Relaxed structures from a DFT study of the reaction GaCl(g) → GaCl* (adsorption of a growth species) on H-covered GaN(0001)

They can include metastable forms and reference structures, such as a clean host or a free molecule. Learned potentials proposed many of the starting structures, and made any amorphous part.

A slab (B3ClF9Ga49H18N48), relaxed in r2SCAN+rVV10 with the first 45 atoms held:
128
Lattice="11.0051 0 0 -5.5026 9.5307 0 0 0 27.5" pbc="T T F"
F 3.091 1.156 6
F 8.459 2.099 6
F -0.544 3.099 6
F -2.412 4.332 6
F 2.956 5.276 6
F 4.958 6.276 6
F 3.091 7.509 6
F -2.546 8.453 6
F -0.544 9.453 6
B 3.668 0 6.457
B -1.834 3.177 6.457
B 3.668 6.354 6.457
H 9.171 0 6.987
H 0.917 1.588 6.987
H 6.42 1.588 6.987
H 3.668 3.177 6.987
H 0.917 4.765 6.987
H 6.42 4.765 6.987
H -1.834 6.354 6.987
H -4.585 7.942 6.987
H 0.917 7.942 6.987
N 3.668 0 7.997
N 9.171 0 7.997
N 0.917 1.588 7.997
N 6.42 1.588 7.997
N -1.834 3.177 7.997
N 3.668 3.177 7.997
N 0.917 4.765 7.997
N 6.42 4.765 7.997
N -1.834 6.354 7.997
N 3.668 6.354 7.997
N -4.585 7.942 7.997
N 0.917 7.942 7.997
Ga 1.834 0 8.635
Ga 7.337 0 8.635
Ga -0.917 1.588 8.635
Ga 4.586 1.588 8.635
Ga 1.834 3.177 8.635
Ga 7.337 3.177 8.635
Ga -0.917 4.765 8.635
Ga 4.585 4.765 8.635
Ga -3.668 6.354 8.635
Ga 1.834 6.354 8.635
Ga -0.917 7.942 8.635
Ga 4.585 7.942 8.635
N 1.829 0 10.582
N 7.338 0.002 10.567
N -0.913 1.586 10.576
N 4.587 1.593 10.58
N 1.833 3.177 10.567
N 7.333 3.179 10.576
N -0.915 4.77 10.576
N 4.588 4.761 10.582
N 1.83 6.35 10.58
N -3.667 6.353 10.567
N -0.918 7.937 10.579
N 4.588 7.946 10.58
Ga 3.668 0 11.223
Ga 9.175 0.005 11.224
Ga 0.915 1.591 11.23
Ga 6.421 1.594 11.224
Ga -1.833 3.179 11.223
Ga 3.664 3.177 11.226
Ga 0.912 4.762 11.233
Ga 6.423 4.765 11.23
Ga -1.835 6.348 11.233
Ga 3.668 6.353 11.223
Ga -4.583 7.939 11.226
Ga 0.916 7.94 11.215
N 0.917 7.941 13.148
N 3.669 0 13.191
N 9.173 0.008 13.161
N 0.916 1.597 13.166
N 6.426 1.594 13.161
N -1.832 3.18 13.17
N 3.659 3.176 13.164
N 0.912 4.756 13.169
N 6.428 4.768 13.166
N -1.84 6.345 13.169
N 3.668 6.354 13.191
N -4.581 7.934 13.164
Ga 1.802 0.002 13.8
Ga -0.913 1.595 13.826
Ga 4.601 1.614 13.795
Ga 7.34 3.184 13.826
Ga 4.604 4.739 13.8
Ga -0.916 4.767 13.846
Ga 1.801 6.349 13.798
Ga -0.905 7.911 13.798
Ga 4.6 7.968 13.795
Ga 1.832 9.527 13.805
Ga 1.83 3.177 13.859
Ga -3.666 6.35 13.859
N 1.831 9.524 15.716
N -0.906 1.585 15.763
N 4.599 1.608 15.772
N 1.833 3.175 15.773
N 7.328 3.185 15.764
N 4.591 4.744 15.757
N -0.912 4.775 15.781
N 1.807 6.36 15.758
N 7.336 6.352 15.773
N -0.898 7.922 15.758
N 4.596 7.964 15.772
N -3.689 9.525 15.758
Ga 3.663 6.349 16.031
Ga -1.835 9.523 16.031
Ga -1.832 3.181 16.338
Ga 9.15 0.022 16.41
Ga 6.449 1.581 16.411
Ga 0.925 1.603 16.518
Ga 3.637 3.184 16.522
Ga 0.916 4.748 16.523
Ga 6.428 4.779 16.518
Ga -1.849 6.344 16.524
Ga -4.563 7.919 16.522
Ga 0.931 7.966 16.491
H 8.997 0.055 18.021
H 6.554 1.465 18.021
H 0.967 8.027 18.049
H 0.949 1.532 18.064
H 3.705 3.164 18.07
H 0.97 4.808 18.069
H 6.354 4.765 18.064
H -1.824 6.421 18.069
H 6.391 7.967 18.07
Cl 9.127 3.099 18.607
Ga 7.901 0.974 19.428

A slab (B3ClF9Ga49H18N48), relaxed in r2SCAN+rVV10 with the first 45 atoms held:
128
Lattice="11.0051 0 0 -5.5026 9.5307 0 0 0 27.5" pbc="T T F"
F 3.091 1.156 6
F 8.459 2.099 6
F -0.544 3.099 6
F -2.412 4.332 6
F 2.956 5.276 6
F 4.958 6.276 6
F 3.091 7.509 6
F -2.546 8.453 6
F -0.544 9.453 6
B 3.668 0 6.457
B -1.834 3.177 6.457
B 3.668 6.354 6.457
H 9.171 0 6.987
H 0.917 1.588 6.987
H 6.42 1.588 6.987
H 3.668 3.177 6.987
H 0.917 4.765 6.987
H 6.42 4.765 6.987
H -1.834 6.354 6.987
H -4.585 7.942 6.987
H 0.917 7.942 6.987
N 3.668 0 7.997
N 9.171 0 7.997
N 0.917 1.588 7.997
N 6.42 1.588 7.997
N -1.834 3.177 7.997
N 3.668 3.177 7.997
N 0.917 4.765 7.997
N 6.42 4.765 7.997
N -1.834 6.354 7.997
N 3.668 6.354 7.997
N -4.585 7.942 7.997
N 0.917 7.942 7.997
Ga 1.834 0 8.635
Ga 7.337 0 8.635
Ga -0.917 1.588 8.635
Ga 4.586 1.588 8.635
Ga 1.834 3.177 8.635
Ga 7.337 3.177 8.635
Ga -0.917 4.765 8.635
Ga 4.585 4.765 8.635
Ga -3.668 6.354 8.635
Ga 1.834 6.354 8.635
Ga -0.917 7.942 8.635
Ga 4.585 7.942 8.635
N 1.83 -0.001 10.583
N 4.589 1.588 10.58
N 10.089 1.584 10.583
N 1.83 3.178 10.565
N 7.335 3.173 10.58
N -0.915 4.769 10.583
N 4.588 4.761 10.576
N -3.667 6.358 10.565
N 1.824 6.355 10.572
N -0.913 7.939 10.583
N 4.589 7.952 10.572
N 1.835 9.529 10.569
Ga 0.917 1.589 11.227
Ga 6.422 1.585 11.228
Ga -1.832 3.176 11.228
Ga 3.665 3.174 11.216
Ga 0.92 4.77 11.231
Ga 6.425 4.767 11.216
Ga -1.834 6.355 11.227
Ga 3.663 6.362 11.205
Ga 0.92 7.941 11.236
Ga 6.414 7.942 11.231
Ga -1.834 9.528 11.228
Ga 3.668 9.527 11.236
N 3.656 3.172 13.149
N 6.431 4.773 13.149
N 3.661 6.367 13.14
N 0.918 1.593 13.165
N 6.423 1.583 13.171
N -1.832 3.176 13.199
N 0.927 4.769 13.169
N -1.838 6.355 13.165
N 0.927 7.943 13.173
N 6.412 7.935 13.169
N -1.834 9.529 13.199
N 3.663 9.523 13.173
Ga 4.579 4.776 13.745
Ga 4.596 1.614 13.798
Ga 10.1 1.555 13.811
Ga 1.829 3.18 13.84
Ga 7.309 3.18 13.798
Ga -0.896 4.793 13.806
Ga -3.668 6.36 13.84
Ga 1.844 6.357 13.843
Ga -0.894 7.915 13.811
Ga 4.578 7.935 13.843
Ga -3.703 9.526 13.806
Ga 1.837 9.526 13.863
N 4.589 4.758 15.64
N 7.334 0.005 15.776
N -0.9 1.567 15.774
N 4.594 1.606 15.784
N 1.835 3.178 15.766
N 7.317 3.178 15.784
N -0.901 4.789 15.769
N 1.836 6.356 15.773
N 7.335 6.354 15.766
N -0.907 7.917 15.774
N 4.582 7.942 15.773
N -3.697 9.528 15.769
Ga -1.821 3.178 16.046
Ga -1.841 9.52 16.046
Ga 3.667 3.221 16.37
Ga 6.382 4.788 16.37
Ga 3.676 6.34 16.393
Ga 0.933 1.608 16.526
Ga 6.438 1.556 16.537
Ga 0.941 4.772 16.515
Ga -1.859 6.35 16.526
Ga 0.942 7.945 16.524
Ga 6.402 7.925 16.515
Ga 3.653 9.511 16.524
H 3.793 3.529 17.985
H 6.053 4.834 17.985
H 9.178 0.006 18.073
H 0.953 1.595 18.074
H 6.396 1.63 18.084
H 0.944 4.752 18.068
H -1.858 6.327 18.074
H 0.909 7.939 18.073
H 6.418 7.912 18.068
Ga 4.253 5.341 18.569
Cl 4.448 5.004 20.662

A slab (B3ClF9Ga49H18N48), relaxed in r2SCAN+rVV10 with the first 45 atoms held:
128
Lattice="11.0051 0 0 -5.5026 9.5307 0 0 0 27.5" pbc="T T F"
F 3.091 1.156 6
F 8.459 2.099 6
F -0.544 3.099 6
F -2.412 4.332 6
F 2.956 5.276 6
F 4.958 6.276 6
F 3.091 7.509 6
F -2.546 8.453 6
F -0.544 9.453 6
B 3.668 0 6.457
B -1.834 3.177 6.457
B 3.668 6.354 6.457
H 9.171 0 6.987
H 0.917 1.588 6.987
H 6.42 1.588 6.987
H 3.668 3.177 6.987
H 0.917 4.765 6.987
H 6.42 4.765 6.987
H -1.834 6.354 6.987
H -4.585 7.942 6.987
H 0.917 7.942 6.987
N 3.668 0 7.997
N 9.171 0 7.997
N 0.917 1.588 7.997
N 6.42 1.588 7.997
N -1.834 3.177 7.997
N 3.668 3.177 7.997
N 0.917 4.765 7.997
N 6.42 4.765 7.997
N -1.834 6.354 7.997
N 3.668 6.354 7.997
N -4.585 7.942 7.997
N 0.917 7.942 7.997
Ga 1.834 0 8.635
Ga 7.337 0 8.635
Ga -0.917 1.588 8.635
Ga 4.586 1.588 8.635
Ga 1.834 3.177 8.635
Ga 7.337 3.177 8.635
Ga -0.917 4.765 8.635
Ga 4.585 4.765 8.635
Ga -3.668 6.354 8.635
Ga 1.834 6.354 8.635
Ga -0.917 7.942 8.635
Ga 4.585 7.942 8.635
N 1.829 0.001 10.583
N -0.911 1.581 10.572
N 4.583 1.592 10.581
N 1.833 3.177 10.57
N 7.331 3.177 10.576
N -0.911 4.773 10.572
N 4.583 4.762 10.58
N -3.666 6.357 10.565
N 1.829 6.352 10.583
N -0.915 7.939 10.584
N 4.587 7.946 10.583
N 1.837 9.528 10.565
Ga 9.173 0.005 11.231
Ga 0.914 1.59 11.236
Ga 6.418 1.583 11.216
Ga -1.824 3.177 11.205
Ga 3.664 3.177 11.228
Ga 0.914 4.763 11.236
Ga 6.419 4.77 11.216
Ga -1.832 6.349 11.231
Ga 3.666 6.355 11.227
Ga -4.585 7.943 11.227
Ga 0.918 7.942 11.227
Ga -1.836 9.529 11.228
N 6.421 1.575 13.149
N -1.819 3.177 13.14
N 6.421 4.779 13.149
N 9.169 0.011 13.169
N 0.913 1.597 13.173
N 3.662 3.177 13.172
N 0.913 4.757 13.173
N -1.836 6.343 13.169
N 3.666 6.355 13.199
N -4.582 7.939 13.166
N 0.92 7.945 13.166
N -1.836 9.53 13.199
Ga 7.349 3.177 13.745
Ga 1.799 0.006 13.811
Ga -0.919 1.598 13.843
Ga 4.602 1.611 13.798
Ga 4.602 4.743 13.798
Ga -0.919 4.755 13.843
Ga 1.799 6.347 13.811
Ga -3.663 6.357 13.84
Ga -0.904 7.91 13.806
Ga 4.598 7.975 13.806
Ga 1.839 9.528 13.84
Ga 1.829 3.177 13.863
N 7.329 3.177 15.64
N 7.338 0.001 15.766
N -0.916 1.591 15.773
N 4.597 1.605 15.785
N 1.84 3.177 15.776
N 4.597 4.749 15.785
N -0.916 4.763 15.773
N -3.667 6.353 15.766
N 1.808 6.358 15.774
N -0.905 7.916 15.769
N 4.598 7.968 15.769
N -3.695 9.527 15.774
Ga 3.663 6.366 16.046
Ga -1.84 9.519 16.046
Ga 6.458 1.609 16.368
Ga 9.156 3.177 16.394
Ga 6.458 4.745 16.369
Ga 9.165 0.024 16.514
Ga 0.908 1.612 16.524
Ga 3.631 3.177 16.537
Ga 0.907 4.742 16.524
Ga -1.84 6.33 16.515
Ga 6.429 7.919 16.526
Ga 0.926 7.965 16.526
H 6.664 1.874 17.984
H 6.664 4.481 17.984
H 9.146 0.018 18.067
H 0.918 1.58 18.073
H 3.715 3.177 18.084
H 0.917 4.773 18.073
H -1.86 6.336 18.068
H 6.408 7.908 18.074
H 0.905 7.977 18.074
Ga 7.998 3.177 18.569
Cl 7.616 3.178 20.664

A slab (B3ClF9Ga49H18N48), relaxed in r2SCAN+rVV10 with the first 45 atoms held:
128
Lattice="11.0051 0 0 -5.5026 9.5307 0 0 0 27.5" pbc="T T F"
F 3.091 1.156 6
F 8.459 2.099 6
F -0.544 3.099 6
F -2.412 4.332 6
F 2.956 5.276 6
F 4.958 6.276 6
F 3.091 7.509 6
F -2.546 8.453 6
F -0.544 9.453 6
B 3.668 0 6.457
B -1.834 3.177 6.457
B 3.668 6.354 6.457
H 9.171 0 6.987
H 0.917 1.588 6.987
H 6.42 1.588 6.987
H 3.668 3.177 6.987
H 0.917 4.765 6.987
H 6.42 4.765 6.987
H -1.834 6.354 6.987
H -4.585 7.942 6.987
H 0.917 7.942 6.987
N 3.668 0 7.997
N 9.171 0 7.997
N 0.917 1.588 7.997
N 6.42 1.588 7.997
N -1.834 3.177 7.997
N 3.668 3.177 7.997
N 0.917 4.765 7.997
N 6.42 4.765 7.997
N -1.834 6.354 7.997
N 3.668 6.354 7.997
N -4.585 7.942 7.997
N 0.917 7.942 7.997
Ga 1.834 0 8.635
Ga 7.337 0 8.635
Ga -0.917 1.588 8.635
Ga 4.586 1.588 8.635
Ga 1.834 3.177 8.635
Ga 7.337 3.177 8.635
Ga -0.917 4.765 8.635
Ga 4.585 4.765 8.635
Ga -3.668 6.354 8.635
Ga 1.834 6.354 8.635
Ga -0.917 7.942 8.635
Ga 4.585 7.942 8.635
N 7.339 0.002 10.567
N 4.588 1.59 10.581
N 10.087 1.583 10.583
N 1.834 3.176 10.566
N 7.334 3.175 10.582
N -0.918 4.769 10.582
N 4.591 4.76 10.574
N -3.668 6.357 10.567
N 1.827 6.355 10.574
N -0.917 7.939 10.582
N 4.59 7.951 10.573
N -3.673 9.527 10.583
Ga 3.667 0 11.228
Ga 0.916 1.586 11.221
Ga 6.421 1.586 11.229
Ga -1.834 3.176 11.228
Ga 3.67 3.178 11.221
Ga 0.917 4.768 11.221
Ga 6.423 4.768 11.225
Ga -1.837 6.355 11.229
Ga 3.671 6.359 11.207
Ga 0.918 7.946 11.225
Ga 6.414 7.94 11.237
Ga 3.669 9.524 11.237
N 3.672 6.361 13.144
N 3.667 0.001 13.2
N 0.916 1.587 13.158
N 6.422 1.584 13.17
N -1.833 3.176 13.199
N 3.666 3.181 13.158
N 0.922 4.765 13.158
N 6.427 4.775 13.157
N -1.839 6.353 13.17
N 6.41 7.932 13.176
N 0.922 7.953 13.157
N 3.664 9.518 13.176
Ga 4.598 1.616 13.802
Ga 10.099 1.554 13.807
Ga 1.832 3.173 13.812
Ga 7.305 3.183 13.807
Ga -0.899 4.79 13.801
Ga 4.59 4.778 13.793
Ga 1.843 6.365 13.793
Ga -0.896 7.918 13.806
Ga -3.704 9.523 13.807
Ga 7.334 6.355 13.858
Ga 4.579 7.931 13.856
Ga 1.836 9.529 13.859
N 1.831 3.172 15.736
N 4.605 4.765 15.705
N 1.824 6.37 15.705
N 1.803 0.001 15.769
N 7.333 0.004 15.773
N -0.901 1.561 15.769
N 4.59 1.613 15.791
N 7.317 3.176 15.77
N -0.899 4.782 15.791
N -3.663 6.353 15.773
N -0.908 7.925 15.771
N 4.579 7.931 15.796
Ga 9.172 3.165 16.046
Ga -1.845 9.526 16.046
Ga 3.661 3.221 16.383
Ga 0.958 4.781 16.383
Ga 3.659 6.336 16.399
Ga 0.927 1.606 16.515
Ga 6.443 1.566 16.533
Ga 6.409 4.787 16.494
Ga -1.865 6.363 16.533
Ga 0.941 7.944 16.494
Ga 6.41 7.916 16.528
Ga 3.651 9.509 16.528
H 3.555 3.507 18
H 1.26 4.829 18
H 6.33 4.753 18.047
H 0.951 7.859 18.047
H 9.168 0.022 18.077
H 0.951 1.646 18.064
H 6.397 1.609 18.08
H -1.805 6.344 18.08
H -4.564 7.951 18.077
Ga 3.075 5.325 18.573
Cl 2.902 5.026 20.672

A slab (B3ClF9Ga49H18N48), relaxed in r2SCAN+rVV10 with the first 45 atoms held:
128
Lattice="11.0051 0 0 -5.5026 9.5307 0 0 0 27.5" pbc="T T F"
F 3.091 1.156 6
F 8.459 2.099 6
F -0.544 3.099 6
F -2.412 4.332 6
F 2.956 5.276 6
F 4.958 6.276 6
F 3.091 7.509 6
F -2.546 8.453 6
F -0.544 9.453 6
B 3.668 0 6.457
B -1.834 3.177 6.457
B 3.668 6.354 6.457
H 9.171 0 6.987
H 0.917 1.588 6.987
H 6.42 1.588 6.987
H 3.668 3.177 6.987
H 0.917 4.765 6.987
H 6.42 4.765 6.987
H -1.834 6.354 6.987
H -4.585 7.942 6.987
H 0.917 7.942 6.987
N 3.668 0 7.997
N 9.171 0 7.997
N 0.917 1.588 7.997
N 6.42 1.588 7.997
N -1.834 3.177 7.997
N 3.668 3.177 7.997
N 0.917 4.765 7.997
N 6.42 4.765 7.997
N -1.834 6.354 7.997
N 3.668 6.354 7.997
N -4.585 7.942 7.997
N 0.917 7.942 7.997
Ga 1.834 0 8.635
Ga 7.337 0 8.635
Ga -0.917 1.588 8.635
Ga 4.586 1.588 8.635
Ga 1.834 3.177 8.635
Ga 7.337 3.177 8.635
Ga -0.917 4.765 8.635
Ga 4.585 4.765 8.635
Ga -3.668 6.354 8.635
Ga 1.834 6.354 8.635
Ga -0.917 7.942 8.635
Ga 4.585 7.942 8.635
N 4.59 1.594 10.574
N 10.088 1.585 10.581
N 1.834 3.178 10.566
N 7.334 3.178 10.582
N -0.918 4.771 10.583
N 4.589 4.764 10.581
N -3.666 6.352 10.567
N 1.83 6.357 10.583
N -0.912 7.934 10.573
N 4.585 7.946 10.582
N -3.675 9.529 10.574
N 1.834 9.528 10.567
Ga 9.168 0 11.228
Ga 0.917 1.586 11.221
Ga 6.422 1.586 11.225
Ga -1.834 3.178 11.228
Ga 3.671 3.176 11.221
Ga 0.916 4.768 11.221
Ga 6.422 4.767 11.229
Ga -1.834 6.36 11.237
Ga 3.667 6.354 11.228
Ga 0.911 7.945 11.237
Ga 6.42 7.939 11.225
Ga -1.831 9.526 11.208
N -1.83 9.524 13.145
N 9.166 0 13.17
N 0.922 1.589 13.157
N 6.427 1.579 13.157
N -1.833 3.178 13.2
N 3.666 3.173 13.158
N 0.917 4.766 13.158
N 6.422 4.769 13.17
N -1.838 6.367 13.176
N 3.667 6.353 13.199
N 6.424 7.931 13.157
N 0.908 7.952 13.176
Ga -0.899 1.564 13.801
Ga 4.59 1.575 13.794
Ga 1.832 3.181 13.812
Ga 7.305 3.171 13.807
Ga 4.598 4.738 13.801
Ga -0.906 4.8 13.807
Ga 1.799 6.361 13.807
Ga 4.607 7.967 13.807
Ga -3.66 9.52 13.793
Ga -3.666 6.355 13.859
Ga -0.924 7.954 13.856
Ga 1.832 9.53 13.859
N 4.605 1.589 15.705
N 1.831 3.182 15.736
N -3.678 9.514 15.705
N 7.342 0.001 15.773
N -0.898 1.572 15.791
N 7.317 3.178 15.771
N 4.59 4.741 15.792
N -0.9 4.792 15.769
N 1.803 6.353 15.77
N 7.333 6.35 15.773
N -0.923 7.953 15.796
N 4.595 7.96 15.771
Ga -1.833 3.189 16.046
Ga 3.658 6.359 16.046
Ga 3.658 0.017 16.4
Ga 0.958 1.573 16.383
Ga 3.661 3.134 16.383
Ga 6.409 1.567 16.494
Ga 0.927 4.748 16.515
Ga 6.444 4.788 16.533
Ga -1.852 6.376 16.528
Ga -4.561 7.941 16.494
Ga 0.907 7.969 16.528
Ga 3.638 9.521 16.533
H 1.26 1.523 18
H 6.33 1.601 18.047
H 3.554 2.847 18
H -4.551 8.026 18.047
H 9.201 0.01 18.08
H 0.95 4.708 18.064
H 6.397 4.745 18.081
H -1.837 6.331 18.077
H 0.938 7.934 18.077
Ga 3.075 1.028 18.572
Cl 2.902 1.327 20.671

A slab (B3ClF9Ga49H18N48), relaxed in r2SCAN+rVV10 with the first 45 atoms held:
128
Lattice="11.0051 0 0 -5.5026 9.5307 0 0 0 27.5" pbc="T T F"
F 3.091 1.156 6
F 8.459 2.099 6
F -0.544 3.099 6
F -2.412 4.332 6
F 2.956 5.276 6
F 4.958 6.276 6
F 3.091 7.509 6
F -2.546 8.453 6
F -0.544 9.453 6
B 3.668 0 6.457
B -1.834 3.177 6.457
B 3.668 6.354 6.457
H 9.171 0 6.987
H 0.917 1.588 6.987
H 6.42 1.588 6.987
H 3.668 3.177 6.987
H 0.917 4.765 6.987
H 6.42 4.765 6.987
H -1.834 6.354 6.987
H -4.585 7.942 6.987
H 0.917 7.942 6.987
N 3.668 0 7.997
N 9.171 0 7.997
N 0.917 1.588 7.997
N 6.42 1.588 7.997
N -1.834 3.177 7.997
N 3.668 3.177 7.997
N 0.917 4.765 7.997
N 6.42 4.765 7.997
N -1.834 6.354 7.997
N 3.668 6.354 7.997
N -4.585 7.942 7.997
N 0.917 7.942 7.997
Ga 1.834 0 8.635
Ga 7.337 0 8.635
Ga -0.917 1.588 8.635
Ga 4.586 1.588 8.635
Ga 1.834 3.177 8.635
Ga 7.337 3.177 8.635
Ga -0.917 4.765 8.635
Ga 4.585 4.765 8.635
Ga -3.668 6.354 8.635
Ga 1.834 6.354 8.635
Ga -0.917 7.942 8.635
Ga 4.585 7.942 8.635
N 1.83 0 10.581
N -0.915 1.585 10.581
N 4.587 1.594 10.581
N 1.836 3.179 10.567
N 7.331 3.178 10.582
N -0.913 4.77 10.581
N 4.588 4.76 10.575
N 1.828 6.353 10.575
N 7.335 6.353 10.566
N -0.913 7.938 10.582
N 4.587 7.945 10.578
N 1.834 9.529 10.566
Ga 3.671 0.001 11.22
Ga 0.92 1.593 11.221
Ga 6.421 1.586 11.223
Ga -1.835 3.179 11.22
Ga 3.669 3.182 11.232
Ga 0.921 4.768 11.232
Ga 6.415 4.767 11.23
Ga 3.666 6.349 11.22
Ga -1.837 6.354 11.223
Ga 0.922 7.939 11.23
Ga 6.418 7.94 11.224
Ga 3.668 9.528 11.225
N 3.671 0.001 13.187
N 0.923 1.598 13.159
N 6.425 1.58 13.16
N -1.834 3.18 13.187
N 3.664 3.184 13.168
N 0.926 4.765 13.168
N 6.414 4.774 13.167
N 3.663 6.344 13.165
N -1.844 6.354 13.16
N 0.928 7.941 13.167
N 6.419 7.935 13.162
N 3.663 9.526 13.162
Ga 1.808 0.001 13.785
Ga -0.902 1.566 13.785
Ga 4.601 1.62 13.799
Ga 7.304 3.18 13.796
Ga -0.898 4.794 13.799
Ga 4.585 4.763 13.842
Ga 1.832 6.352 13.842
Ga 7.334 6.351 13.847
Ga -0.898 7.916 13.795
Ga 4.58 7.933 13.798
Ga 1.834 9.527 13.847
Ga 1.837 3.182 13.858
N 4.584 7.939 15.73
N 1.816 0.01 15.755
N -0.9 1.578 15.755
N 4.608 1.606 15.76
N 1.834 3.177 15.773
N 7.312 3.175 15.753
N -0.912 4.794 15.76
N 4.591 4.753 15.776
N 1.82 6.353 15.776
N 7.33 6.359 15.772
N -0.906 7.92 15.753
N 1.842 9.528 15.772
Ga 3.68 0.001 16.022
Ga -1.839 3.188 16.024
Ga 3.664 6.346 16.327
Ga 6.408 7.935 16.415
Ga 3.667 9.517 16.414
Ga 0.934 1.619 16.51
Ga 6.437 1.571 16.516
Ga 3.656 3.183 16.522
Ga 0.929 4.758 16.522
Ga 6.415 4.777 16.52
Ga -1.858 6.36 16.516
Ga 0.929 7.944 16.52
H 6.294 8.084 18.02
H 3.852 9.492 18.02
H 0.873 1.512 18.064
H 6.451 1.594 18.066
H 3.67 3.114 18.068
H 0.861 4.735 18.068
H 6.487 4.74 18.066
H -1.844 6.383 18.066
H 0.862 7.989 18.066
Cl 3.714 6.433 18.599
Ga 4.936 8.552 19.434

A slab (B3ClF9Ga49H18N48), relaxed in r2SCAN+rVV10 with the first 45 atoms held:
128
Lattice="11.0051 0 0 -5.5026 9.5307 0 0 0 27.5" pbc="T T F"
F 3.091 1.156 6
F 8.459 2.099 6
F -0.544 3.099 6
F -2.412 4.332 6
F 2.956 5.276 6
F 4.958 6.276 6
F 3.091 7.509 6
F -2.546 8.453 6
F -0.544 9.453 6
B 3.668 0 6.457
B -1.834 3.177 6.457
B 3.668 6.354 6.457
H 9.171 0 6.987
H 0.917 1.588 6.987
H 6.42 1.588 6.987
H 3.668 3.177 6.987
H 0.917 4.765 6.987
H 6.42 4.765 6.987
H -1.834 6.354 6.987
H -4.585 7.942 6.987
H 0.917 7.942 6.987
N 3.668 0 7.997
N 9.171 0 7.997
N 0.917 1.588 7.997
N 6.42 1.588 7.997
N -1.834 3.177 7.997
N 3.668 3.177 7.997
N 0.917 4.765 7.997
N 6.42 4.765 7.997
N -1.834 6.354 7.997
N 3.668 6.354 7.997
N -4.585 7.942 7.997
N 0.917 7.942 7.997
Ga 1.834 0 8.635
Ga 7.337 0 8.635
Ga -0.917 1.588 8.635
Ga 4.586 1.588 8.635
Ga 1.834 3.177 8.635
Ga 7.337 3.177 8.635
Ga -0.917 4.765 8.635
Ga 4.585 4.765 8.635
Ga -3.668 6.354 8.635
Ga 1.834 6.354 8.635
Ga -0.917 7.942 8.635
Ga 4.585 7.942 8.635
N 4.588 1.592 10.58
N 10.087 1.583 10.58
N 1.835 3.178 10.567
N 7.332 3.177 10.582
N -0.916 4.77 10.58
N 4.589 4.763 10.576
N 1.83 6.356 10.576
N 7.335 6.354 10.567
N -0.914 7.938 10.582
N 4.588 7.947 10.576
N -3.673 9.527 10.58
N 1.835 9.53 10.567
Ga 3.668 0 11.223
Ga 0.916 1.586 11.215
Ga 6.422 1.585 11.225
Ga -1.834 3.177 11.223
Ga 3.672 3.181 11.224
Ga 0.919 4.771 11.224
Ga 6.418 4.768 11.23
Ga -1.838 6.354 11.226
Ga 3.67 6.356 11.222
Ga 0.92 7.942 11.23
Ga 6.415 7.939 11.233
Ga 3.668 9.525 11.233
N 0.917 1.588 13.149
N 3.668 0.001 13.191
N 6.424 1.58 13.164
N -1.833 3.177 13.191
N 3.67 3.185 13.161
N 0.923 4.771 13.161
N 6.419 4.774 13.166
N -1.843 6.353 13.164
N 3.67 6.357 13.171
N 0.925 7.945 13.166
N 6.414 7.933 13.169
N 3.663 9.522 13.169
Ga 4.6 1.615 13.796
Ga 10.1 1.557 13.797
Ga 1.832 3.174 13.807
Ga 7.305 3.179 13.8
Ga -0.902 4.791 13.796
Ga 4.59 4.772 13.826
Ga 1.837 6.361 13.826
Ga -0.899 7.916 13.8
Ga 4.586 7.944 13.846
Ga -3.701 9.526 13.798
Ga 7.333 6.354 13.859
Ga 1.837 9.527 13.859
N 1.831 3.171 15.719
N 1.807 0.006 15.758
N -0.898 1.568 15.758
N 4.596 1.61 15.773
N 7.316 3.171 15.758
N -0.903 4.785 15.773
N 4.597 4.761 15.764
N 1.825 6.361 15.764
N 7.336 6.352 15.773
N -0.912 7.921 15.758
N 4.591 7.952 15.78
N 1.833 9.529 15.773
Ga 9.17 3.17 16.031
Ga -1.84 9.526 16.032
Ga 3.671 6.359 16.336
Ga 3.647 3.199 16.414
Ga 0.947 4.758 16.413
Ga 0.93 1.611 16.492
Ga 6.441 1.565 16.522
Ga 6.427 4.779 16.517
Ga -1.865 6.361 16.521
Ga 6.419 7.925 16.523
Ga 0.926 7.956 16.517
Ga 3.654 9.521 16.523
H 0.963 1.667 18.049
H 3.497 3.235 18.022
H 1.054 4.646 18.022
H 9.182 0.067 18.069
H 6.391 1.613 18.07
H 6.452 4.709 18.064
H -1.799 6.342 18.07
H 0.852 7.942 18.064
H -4.533 7.985 18.069
Cl 3.628 6.283 18.608
Ga 2.408 4.171 19.44
